Relaxed structures from a DFT study of Au on Si's site at the 90° Shockley partial in Si (Fd-3m)

They can include metastable forms and reference structures, such as a clean host or a free molecule. Learned potentials proposed many of the starting structures, and made any amorphous part.

The defect in the dipole's cell (AuSi575, charge -1), relaxed in r2SCAN:
576
Lattice="18.8602 -18.9094 0.0129 21.0645 18.9094 -0.0214 0 0 15.3992" pbc="T T T"
Si 19.641 -16.148 0.02
Si 21.828 -15.344 0.02
Si 15.067 -13.01 0.016
Si 21.741 -12.985 0.014
Si 17.288 -12.207 0.017
Si 23.925 -12.15 0.011
Si 10.546 -9.882 0.017
Si 17.263 -9.842 0.012
Si 23.907 -9.806 0.006
Si 19.49 -9.051 0.01
Si 19.526 -6.691 0.009
Si 8.261 -5.889 0.01
Si 15.069 -5.902 0.005
Si 21.754 -5.895 0.005
Si 28.356 -5.893 0.014
Si 34.832 -3.647 0.001
Si 15.168 -3.534 0.003
Si 21.865 -3.538 0.003
Si 28.413 -3.541 0.017
Si 3.684 -2.757 0.02
Si 17.442 -2.76 0.003
Si 17.731 -0.409 0.011
Si 1.086 0.398 0.031
Si 20.253 2.746 0.004
Si 34.009 2.681 0.019
Si 7.339 2.795 0.001
Si 13.739 2.895 0.015
Si 29.311 3.395 0.04
Si 22.503 3.543 0.004
Si 36.216 3.534 0.009
Si 15.949 3.603 0.004
Si 29.356 5.8 0.017
Si 16.014 5.938 0.007
Si 22.614 5.901 0.003
Si 31.601 6.622 0.001
Si 18.225 6.708 0.001
Si 24.859 6.677 0.006
Si 24.892 9.043 0.003
Si 18.25 9.054 0.003
Si 13.855 9.824 0.024
Si 20.458 9.848 -0.002
Si 27.13 9.819 0.011
Si 20.426 12.204 -0.004
Si 27.106 12.197 0
Si 16.034 12.931 -0.006
Si 22.635 12.995 -0.005
Si 22.542 15.354 -0.007
Si 18.121 16.131 -0.003
Si 3.351 -0.397 0.081
Si 7.628 0.43 0.071
Si 13.838 12.155 0.056
Si 30.638 -2.842 0.153
Si 13.34 0.613 0.261
Si 31.187 -0.627 0.809
Si 11.128 0.619 1.255
Si 33.392 -0.617 1.727
Si 11.719 -3.429 1.805
Si 10.573 2.872 1.759
Si 16.325 -16.15 1.944
Si 18.525 -15.346 1.947
Si 18.423 -12.99 1.939
Si 25.025 -12.952 1.922
Si 13.893 -12.265 1.94
Si 20.63 -12.196 1.937
Si 13.892 -9.871 1.93
Si 20.601 -9.839 1.932
Si 27.19 -9.808 1.903
Si 9.431 -9.051 1.942
Si 16.133 -9.067 1.939
Si 29.407 -9.081 1.921
Si 22.809 -9.035 1.933
Si 29.406 -6.76 1.925
Si 16.169 -6.69 1.94
Si 22.841 -6.685 1.93
Si 9.436 -6.645 1.93
Si 18.416 -5.909 1.936
Si 25.057 -5.898 1.922
Si 11.687 -5.83 1.869
Si 4.838 -3.536 1.948
Si 18.521 -3.545 1.938
Si 25.148 -3.546 1.923
Si 33.773 -2.915 1.945
Si 20.773 -2.751 1.926
Si 27.365 -2.774 1.949
Si 14.055 -2.704 1.907
Si 21.021 -0.397 1.921
Si 27.588 -0.415 1.884
Si 23.282 0.398 1.878
Si 37.718 0.4 1.916
Si 23.603 2.745 1.925
Si 4.075 2.763 1.935
Si 16.961 2.752 1.933
Si 32.727 3.366 1.934
Si 19.186 3.545 1.93
Si 25.893 3.507 1.931
Si 6.226 3.613 1.905
Si 12.707 3.734 1.919
Si 32.717 5.784 1.924
Si 19.294 5.9 1.927
Si 25.978 5.877 1.929
Si 12.732 6.042 1.927
Si 14.95 6.735 1.933
Si 21.518 6.698 1.926
Si 8.342 6.777 1.86
Si 28.267 9.018 1.935
Si 14.958 9.06 1.943
Si 21.556 9.057 1.925
Si 17.158 9.841 1.93
Si 23.781 9.847 1.924
Si 17.128 12.182 1.93
Si 23.759 12.211 1.923
Si 19.318 12.986 1.924
Si 25.983 13.006 1.925
Si 19.226 15.337 1.92
Si 21.408 16.144 1.919
Si 21.088 18.502 1.927
Si 31.606 -6.017 2.019
Si 7.061 -2.706 1.956
Si 14.519 -0.374 2.006
Si 4.48 0.416 2.002
Si 16.735 0.398 1.956
Si 30.371 2.635 2.032
Si 28.247 6.617 1.955
Si 31.593 -3.695 2.085
Si 6.793 -0.339 2.107
Si 29.78 0.338 2.365
Si 11.227 -0.341 3.462
Si 34.308 0.337 3.706
Si 9.464 3.689 3.695
Si 26.092 -9.061 3.837
Si 12.776 -9.038 3.847
Si 26.097 -6.734 3.847
Si 12.793 -6.638 3.825
Si 28.313 -6.031 3.849
Si 21.852 -3.547 3.849
Si 24.078 -2.754 3.845
Si 10.659 -2.65 3.753
Si 24.28 -0.399 3.826
Si 36.602 -0.418 3.8
Si 26.502 0.37 3.784
Si 33.991 2.698 3.834
Si 13.679 2.785 3.826
Si 22.508 3.546 3.847
Si 36.212 3.529 3.839
Si 22.621 5.909 3.848
Si 9.448 6.014 3.763
Si 24.867 6.693 3.847
Si 11.641 6.779 3.849
Si 24.907 9.066 3.847
Si 20.421 12.192 3.849
Si 27.148 12.249 3.845
Si 22.627 12.986 3.847
Si 22.529 15.342 3.843
Si 18.125 16.141 3.844
Si 19.648 -16.146 3.872
Si 21.833 -15.341 3.872
Si 15.066 -13.015 3.86
Si 21.735 -12.989 3.863
Si 17.289 -12.215 3.863
Si 23.926 -12.189 3.857
Si 10.547 -9.88 3.864
Si 17.265 -9.85 3.859
Si 23.893 -9.846 3.854
Si 19.49 -9.06 3.858
Si 19.525 -6.7 3.856
Si 15.055 -5.874 3.863
Si 21.749 -5.902 3.854
Si 8.324 -5.808 3.864
Si 28.332 -3.724 3.857
Si 34.838 -3.625 3.89
Si 15.127 -3.496 3.869
Si 8.312 -3.391 3.855
Si 3.664 -2.766 3.865
Si 17.42 -2.746 3.865
Si 3.337 -0.405 3.873
Si 17.702 -0.395 3.92
Si 1.105 0.404 3.851
Si 13.423 0.427 3.899
Si 19.964 0.398 3.871
Si 20.259 2.749 3.855
Si 26.974 2.7 3.881
Si 7.292 2.896 3.857
Si 15.897 3.549 3.855
Si 29.35 5.817 3.915
Si 15.992 5.899 3.856
Si 31.606 6.624 3.856
Si 18.207 6.684 3.851
Si 18.241 9.033 3.85
Si 11.639 9.1 3.854
Si 13.862 9.809 3.874
Si 20.448 9.837 3.851
Si 27.15 9.856 3.852
Si 13.853 12.129 3.904
Si 16.032 12.945 3.865
Si 30.47 -2.872 4.016
Si 29.316 3.419 3.977
Si 7.7 0.605 4.125
Si 29.885 -0.627 4.546
Si 9.904 0.61 5.125
Si 27.671 -0.612 5.538
Si 10.441 2.855 5.628
Si 11.71 -3.438 5.739
Si 33.435 -0.437 5.711
Si 37.712 0.395 5.722
Si 8.355 6.755 5.714
Si 16.3 -16.157 5.792
Si 18.507 -15.358 5.796
Si 18.413 -12.999 5.792
Si 25.022 -12.94 5.796
Si 13.939 -12.213 5.786
Si 20.622 -12.207 5.79
Si 20.589 -9.851 5.787
Si 13.915 -9.837 5.772
Si 27.196 -9.822 5.758
Si 9.429 -9.055 5.79
Si 16.151 -9.052 5.783
Si 22.797 -9.056 5.78
Si 29.402 -9.058 5.791
Si 9.435 -6.652 5.786
Si 16.182 -6.684 5.778
Si 22.82 -6.71 5.781
Si 29.401 -6.737 5.798
Si 31.611 -6.011 5.832
Si 18.427 -5.907 5.781
Si 25.031 -5.938 5.774
Si 11.682 -5.837 5.764
Si 4.823 -3.553 5.783
Si 25.09 -3.603 5.777
Si 18.532 -3.549 5.778
Si 27.3 -2.897 5.767
Si 20.781 -2.751 5.777
Si 33.713 -2.802 5.781
Si 7.031 -2.709 5.773
Si 14.017 -2.698 5.818
Si 21.037 -0.4 5.781
Si 4.317 0.408 5.827
Si 16.574 0.405 5.846
Si 23.265 0.409 5.759
Si 16.946 2.747 5.784
Si 4.078 2.774 5.786
Si 23.586 2.756 5.777
Si 19.18 3.538 5.777
Si 25.861 3.533 5.78
Si 32.857 3.498 5.79
Si 6.234 3.634 5.802
Si 12.653 3.589 5.754
Si 12.699 5.936 5.762
Si 19.291 5.896 5.777
Si 25.964 5.897 5.777
Si 32.782 5.871 5.777
Si 14.917 6.687 5.781
Si 21.518 6.69 5.774
Si 28.222 6.664 5.806
Si 14.943 9.023 5.792
Si 21.555 9.05 5.775
Si 28.256 9.047 5.785
Si 17.15 9.81 5.776
Si 23.78 9.838 5.774
Si 17.133 12.15 5.774
Si 23.753 12.201 5.771
Si 19.315 12.985 5.772
Si 25.976 12.991 5.771
Si 19.233 15.342 5.767
Si 21.417 16.147 5.769
Si 21.113 18.51 5.754
Si 31.587 -3.691 5.88
Si 6.526 -0.374 5.886
Si 14.254 -0.334 5.946
Si 30.632 2.67 5.881
Si 31.251 0.362 6.135
Si 9.812 -0.373 7.31
Si 26.702 0.342 7.521
Si 10.409 -2.683 7.597
Si 24.403 -0.399 7.622
Si 34.505 0.355 7.622
Si 9.462 3.682 7.588
Si 9.44 6.006 7.642
Si 19.639 -16.15 7.724
Si 21.827 -15.346 7.722
Si 15.069 -13.004 7.718
Si 21.738 -12.988 7.716
Si 17.29 -12.206 7.719
Si 23.923 -12.156 7.713
Si 10.548 -9.876 7.717
Si 17.263 -9.84 7.714
Si 23.902 -9.813 7.708
Si 12.784 -9.06 7.699
Si 19.489 -9.052 7.713
Si 26.109 -9.029 7.685
Si 12.815 -6.673 7.676
Si 19.524 -6.691 7.712
Si 26.134 -6.69 7.699
Si 8.262 -5.888 7.711
Si 15.071 -5.9 7.706
Si 21.752 -5.898 7.709
Si 28.346 -5.922 7.72
Si 28.393 -3.579 7.727
Si 34.829 -3.635 7.676
Si 8.188 -3.513 7.7
Si 15.168 -3.533 7.704
Si 21.856 -3.539 7.708
Si 3.686 -2.757 7.723
Si 17.442 -2.759 7.705
Si 24.09 -2.746 7.701
Si 17.727 -0.409 7.71
Si 36.721 -0.414 7.671
Si 1.083 0.397 7.742
Si 19.962 0.397 7.692
Si 20.251 2.746 7.704
Si 27.008 2.695 7.66
Si 34.01 2.693 7.72
Si 7.338 2.795 7.703
Si 13.738 2.896 7.716
Si 29.326 3.423 7.736
Si 22.5 3.544 7.704
Si 36.219 3.54 7.709
Si 15.948 3.603 7.707
Si 29.354 5.82 7.713
Si 16.014 5.938 7.709
Si 22.613 5.902 7.702
Si 31.604 6.63 7.701
Si 18.225 6.707 7.703
Si 24.857 6.68 7.705
Si 11.643 6.752 7.684
Si 24.892 9.046 7.703
Si 11.643 9.076 7.693
Si 18.251 9.052 7.705
Si 13.858 9.813 7.714
Si 20.458 9.849 7.7
Si 27.13 9.822 7.716
Si 13.843 12.14 7.738
Si 20.427 12.204 7.699
Si 27.106 12.199 7.703
Si 16.031 12.938 7.684
Si 22.635 12.996 7.698
Si 22.543 15.355 7.697
Si 18.121 16.133 7.685
Si 30.616 -2.873 7.838
Si 3.349 -0.398 7.788
Si 7.629 0.43 7.773
Si 13.341 0.613 7.963
Si 31.118 -0.618 8.292
Si 11.129 0.619 8.956
Si 33.303 -0.615 9.372
Si 11.72 -3.429 9.506
Si 27.544 -0.405 9.543
Si 10.574 2.871 9.46
Si 16.316 -16.153 9.649
Si 18.518 -15.348 9.649
Si 18.421 -12.991 9.642
Si 25.026 -12.95 9.624
Si 13.887 -12.269 9.64
Si 20.629 -12.196 9.639
Si 13.891 -9.874 9.631
Si 20.602 -9.839 9.635
Si 27.192 -9.805 9.608
Si 9.431 -9.054 9.645
Si 16.13 -9.069 9.64
Si 29.405 -9.071 9.63
Si 22.81 -9.034 9.635
Si 16.168 -6.691 9.642
Si 22.845 -6.684 9.633
Si 29.406 -6.746 9.64
Si 9.436 -6.647 9.632
Si 18.416 -5.909 9.638
Si 25.06 -5.894 9.625
Si 11.687 -5.831 9.57
Si 18.522 -3.545 9.641
Si 25.157 -3.544 9.628
Si 33.769 -2.899 9.612
Si 20.774 -2.75 9.632
Si 27.37 -2.757 9.649
Si 14.056 -2.704 9.608
Si 21.032 -0.397 9.61
Si 23.296 0.394 9.561
Si 37.691 0.394 9.631
Si 23.612 2.741 9.615
Si 4.076 2.764 9.637
Si 16.962 2.753 9.635
Si 32.709 3.356 9.631
Si 19.188 3.544 9.632
Si 25.905 3.494 9.612
Si 6.226 3.615 9.607
Si 12.707 3.734 9.621
Si 32.711 5.776 9.622
Si 19.295 5.898 9.628
Si 25.982 5.867 9.617
Si 12.732 6.042 9.63
Si 14.949 6.739 9.634
Si 21.519 6.696 9.627
Si 8.342 6.78 9.563
Si 28.267 9.013 9.638
Si 14.956 9.066 9.643
Si 21.556 9.056 9.627
Si 17.156 9.845 9.628
Si 23.782 9.845 9.626
Si 17.123 12.187 9.625
Si 23.758 12.21 9.625
Si 19.313 12.989 9.623
Si 25.983 13.005 9.628
Si 19.217 15.34 9.617
Si 21.401 16.144 9.619
Si 21.071 18.502 9.636
Si 31.616 -6.035 9.694
Si 4.838 -3.537 9.651
Si 7.061 -2.707 9.658
Si 14.522 -0.374 9.708
Si 4.481 0.416 9.705
Si 16.739 0.398 9.66
Si 30.359 2.596 9.705
Si 28.25 6.61 9.66
Si 31.615 -3.723 9.758
Si 6.794 -0.339 9.809
Si 29.739 0.284 9.89
Si 11.229 -0.342 11.162
Si 34.2 0.303 11.413
Si 9.466 3.69 11.395
Si 12.772 -9.045 11.548
Si 26.113 -9.023 11.539
Si 26.14 -6.682 11.549
Si 12.792 -6.642 11.526
Si 10.659 -2.651 11.454
Si 24.09 -2.746 11.549
Si 24.288 -0.394 11.515
Si 36.534 -0.424 11.502
Si 26.506 0.373 11.495
Si 33.964 2.675 11.536
Si 13.68 2.784 11.526
Si 22.518 3.539 11.543
Si 36.19 3.514 11.54
Si 22.626 5.902 11.546
Si 9.449 6.016 11.464
Si 24.873 6.681 11.542
Si 18.239 9.036 11.549
Si 24.91 9.056 11.545
Si 20.417 12.193 11.548
Si 27.149 12.244 11.547
Si 22.623 12.985 11.547
Si 22.523 15.342 11.543
Si 18.112 16.144 11.54
Si 19.649 -16.143 11.572
Si 21.834 -15.334 11.572
Si 15.055 -13.027 11.561
Si 21.742 -12.98 11.563
Si 17.28 -12.221 11.564
Si 23.935 -12.172 11.558
Si 10.546 -9.892 11.565
Si 17.262 -9.855 11.56
Si 23.911 -9.823 11.555
Si 19.488 -9.061 11.559
Si 19.527 -6.701 11.557
Si 15.053 -5.876 11.564
Si 21.752 -5.899 11.556
Si 28.354 -5.922 11.557
Si 8.324 -5.81 11.565
Si 28.446 -3.582 11.563
Si 34.825 -3.616 11.574
Si 15.127 -3.498 11.569
Si 21.862 -3.545 11.552
Si 8.312 -3.393 11.555
Si 3.658 -2.766 11.566
Si 17.421 -2.746 11.566
Si 3.334 -0.405 11.572
Si 17.714 -0.396 11.62
Si 1.101 0.406 11.551
Si 13.425 0.426 11.6
Si 19.983 0.395 11.57
Si 20.266 2.746 11.553
Si 26.972 2.695 11.566
Si 7.294 2.897 11.557
Si 15.898 3.552 11.556
Si 29.355 5.775 11.61
Si 15.991 5.904 11.557
Si 31.599 6.609 11.557
Si 18.207 6.686 11.551
Si 11.641 6.783 11.55
Si 11.64 9.104 11.557
Si 13.86 9.819 11.576
Si 20.447 9.838 11.551
Si 27.152 9.85 11.554
Si 13.847 12.141 11.605
Si 16.026 12.953 11.558
Si 30.644 -2.779 11.667
Si 29.316 3.361 11.67
Si 7.703 0.606 11.824
Au 29.926 -0.514 12.168
Si 9.906 0.61 12.824
Si 27.726 -0.422 13.304
Si 10.443 2.855 13.327
Si 11.71 -3.44 13.438
Si 37.688 0.388 13.41
Si 8.357 6.763 13.412
Si 21.099 18.51 13.447
Si 16.294 -16.161 13.489
Si 18.503 -15.358 13.494
Si 18.414 -12.997 13.491
Si 25.026 -12.935 13.495
Si 13.921 -12.236 13.486
Si 20.624 -12.2 13.489
Si 13.907 -9.853 13.472
Si 20.599 -9.842 13.485
Si 27.201 -9.811 13.457
Si 9.429 -9.061 13.489
Si 16.143 -9.06 13.482
Si 22.809 -9.037 13.478
Si 29.402 -9.039 13.487
Si 9.435 -6.657 13.486
Si 16.179 -6.69 13.478
Si 22.845 -6.686 13.479
Si 29.408 -6.712 13.493
Si 31.618 -5.994 13.544
Si 18.425 -5.91 13.48
Si 25.059 -5.89 13.472
Si 11.681 -5.839 13.463
Si 4.822 -3.554 13.48
Si 18.534 -3.55 13.478
Si 25.163 -3.545 13.471
Si 20.784 -2.751 13.476
Si 33.738 -2.82 13.5
Si 7.03 -2.71 13.471
Si 14.016 -2.699 13.517
Si 27.372 -2.747 13.466
Si 33.351 -0.481 13.453
Si 21.055 -0.4 13.487
Si 4.32 0.41 13.522
Si 16.581 0.404 13.543
Si 23.29 0.403 13.467
Si 16.949 2.747 13.482
Si 4.08 2.776 13.483
Si 23.593 2.751 13.478
Si 32.821 3.445 13.496
Si 19.184 3.537 13.474
Si 25.867 3.525 13.476
Si 6.235 3.638 13.5
Si 12.655 3.589 13.453
Si 32.762 5.834 13.479
Si 12.701 5.935 13.46
Si 19.294 5.896 13.475
Si 25.968 5.888 13.478
Si 28.23 6.642 13.501
Si 14.915 6.696 13.482
Si 21.521 6.687 13.472
Si 14.939 9.034 13.496
Si 21.556 9.047 13.472
Si 28.259 9.031 13.484
Si 17.148 9.815 13.474
Si 23.782 9.833 13.471
Si 17.126 12.155 13.471
Si 23.753 12.197 13.468
Si 19.31 12.986 13.471
Si 25.975 12.99 13.47
Si 19.221 15.343 13.467
Si 21.407 16.147 13.468
Si 31.604 -3.672 13.574
Si 6.527 -0.374 13.582
Si 14.258 -0.336 13.645
Si 30.591 2.562 13.587
Si 31.149 0.229 14.04
Si 9.811 -0.373 15.008
Si 10.409 -2.683 15.295
Si 34.5 0.346 15.313
Si 26.697 0.367 15.273
Si 9.462 3.683 15.285
Si 9.441 6.007 15.338
Si 12.781 -9.064 15.397
Si 26.114 -9.017 15.381
Si 12.814 -6.676 15.374
Si 26.145 -6.673 15.394
Si 8.187 -3.513 15.398
Si 24.101 -2.742 15.391
Si 24.407 -0.396 15.362
Si 36.72 -0.416 15.37
Si 19.967 0.396 15.392
Si 26.988 2.71 15.388
Si 11.644 6.752 15.378
Si 11.644 9.077 15.384
